Relaxed structures: Pnma SrCaSi(001) on R-3c Al2O3(0001)

1 cell of SrCaSi(001) on 2 of Al2O3(0001), with [010] along [1-210]; the film is strained by +2.0% and −3.3% in the plane and +0.8% along its normal. The learned potential PET-MAD placed the film on the substrate, for up to three pairs of terminations. DFT then relaxed up to 6 Å on each side of the interface, with the rest of the substrate held and the rest of the film rigid, and the same atoms of each slab alone.

The interface (32 Al, 10 Ca, 48 O, 10 Si and 10 Sr atoms), relaxed in r2SCAN+rVV10:
110
Lattice="4.7491 0 0 0 8.2256 0 0 0 51.84" pbc="T T F"
Al 0.001 2.742 6.523
Al 2.375 6.855 6.523
O 3.249 0.062 6.716
O 0.804 1.268 6.716
O 3.071 2.781 6.715
O 0.875 4.175 6.716
O 3.178 5.381 6.716
O 0.697 6.894 6.715
Al 2.375 1.37 7.599
Al 0 5.483 7.599
Al 0 0 7.862
Al 2.375 4.112 7.862
O 1.637 0.089 8.863
O 3.853 1.371 8.864
O 1.634 2.649 8.862
O 4.012 4.202 8.863
O 1.478 5.484 8.864
O 4.009 6.762 8.862
Al 0 2.741 9.738
Al 2.375 6.854 9.738
Al 2.374 1.371 10.194
Al 0 5.484 10.194
O 0.727 1.482 11.04
O 3.295 2.742 11.04
O 0.727 4.001 11.04
O 3.102 5.595 11.04
O 0.92 6.855 11.04
O 3.102 8.114 11.04
Al 0 0 11.878
Al 2.375 4.113 11.878
Al 0 2.742 12.361
Al 2.375 6.855 12.361
O 1.454 0 13.199
O 4.022 1.26 13.199
O 1.647 2.853 13.199
O 3.829 4.113 13.199
O 1.647 5.372 13.199
O 4.022 6.966 13.199
Al 2.375 1.371 14.037
Al 0 5.484 14.037
Al 0 0 14.519
Al 2.375 4.113 14.519
O 3.102 0.111 15.357
O 0.92 1.371 15.357
O 3.102 2.631 15.357
O 0.727 4.224 15.357
O 3.295 5.484 15.357
O 0.727 6.743 15.357
Al 0 2.742 16.195
Al 2.375 6.855 16.195
Al 2.375 1.371 16.678
Al 0 5.484 16.678
O 4.022 1.482 17.516
O 1.454 2.742 17.516
O 4.022 4.001 17.516
O 1.647 5.595 17.516
O 3.829 6.855 17.516
O 1.647 8.114 17.516
Al 2.385 4.138 18.391
Al 4.729 8.196 18.381
Al 0.001 2.745 18.727
Al 2.379 6.867 18.871
O 3.298 0.028 19.666
O 0.885 4.057 19.74
O 3.108 5.358 19.66
O 0.722 6.985 19.666
O 0.72 1.414 19.808
O 3.203 2.816 19.757
Al 2.407 1.316 20.746
Al 0.003 5.536 20.701
Al 2.399 4.182 21.042
Al 4.745 8.162 21.065
Al 0.045 2.688 21.317
O 1.603 0.082 21.818
O 4.013 4.171 21.808
O 1.51 5.501 21.817
O 3.981 6.762 21.803
O 3.886 1.315 21.877
O 1.696 2.726 21.884
Al 2.38 6.896 22.591
Sr 0.109 4.973 24.026
Ca 2.449 1.633 24.141
Si 2.458 6.884 24.925
Si 0.085 2.588 26.217
Ca 0.079 7.844 26.178
Sr 2.461 4.777 27.095
Sr 2.453 0.822 28.266
Si 0.079 6.66 28.945
Ca 0.08 3.536 29.305
Ca 2.454 5.965 30.619
Si 2.455 2.837 30.979
Sr 0.08 0.465 31.595
Sr 0.083 4.58 32.917
Si 2.457 6.952 33.534
Ca 2.456 1.849 33.892
Ca 0.081 7.647 35.211
Si 0.081 2.55 35.568
Sr 2.455 4.922 36.19
Sr 2.453 0.808 37.505
Si 0.079 6.66 38.125
Ca 0.08 3.536 38.485
Ca 2.454 5.965 39.799
Si 2.455 2.837 40.159
Sr 0.082 0.492 40.791
Sr 0.082 4.628 42.109
Si 2.455 6.918 42.831
Ca 2.456 1.787 43.03
Si 0.078 2.634 44.521
Ca 0.079 7.862 44.486
Sr 2.455 4.429 45.34

The strained slab of Pnma SrCaSi(001) alone (10 Ca, 10 Si and 10 Sr atoms), relaxed in r2SCAN+rVV10:
30
Lattice="4.7491 0 0 0 8.2256 0 0 0 35.84" pbc="T T F"
Sr 0.074 5.098 7.124
Si 2.449 6.885 7.95
Ca 2.447 1.662 7.995
Ca 0.076 7.725 9.446
Si 0.074 2.599 9.649
Sr 2.45 4.883 10.361
Sr 2.45 0.801 11.691
Si 0.073 6.683 12.322
Ca 0.074 3.559 12.682
Ca 2.449 5.988 13.996
Si 2.449 2.859 14.355
Sr 0.075 0.487 14.972
Sr 0.077 4.603 16.293
Si 2.452 6.974 16.911
Ca 2.451 1.872 17.269
Ca 0.076 7.669 18.587
Si 0.075 2.573 18.945
Sr 2.45 4.944 19.567
Sr 2.448 0.831 20.881
Si 0.073 6.683 21.502
Ca 0.074 3.559 21.862
Ca 2.449 5.988 23.176
Si 2.449 2.859 23.535
Sr 0.076 0.515 24.168
Sr 0.077 4.651 25.485
Si 2.45 6.94 26.207
Ca 2.451 1.809 26.407
Si 0.072 2.656 27.898
Ca 0.074 7.885 27.863
Sr 2.449 4.451 28.716
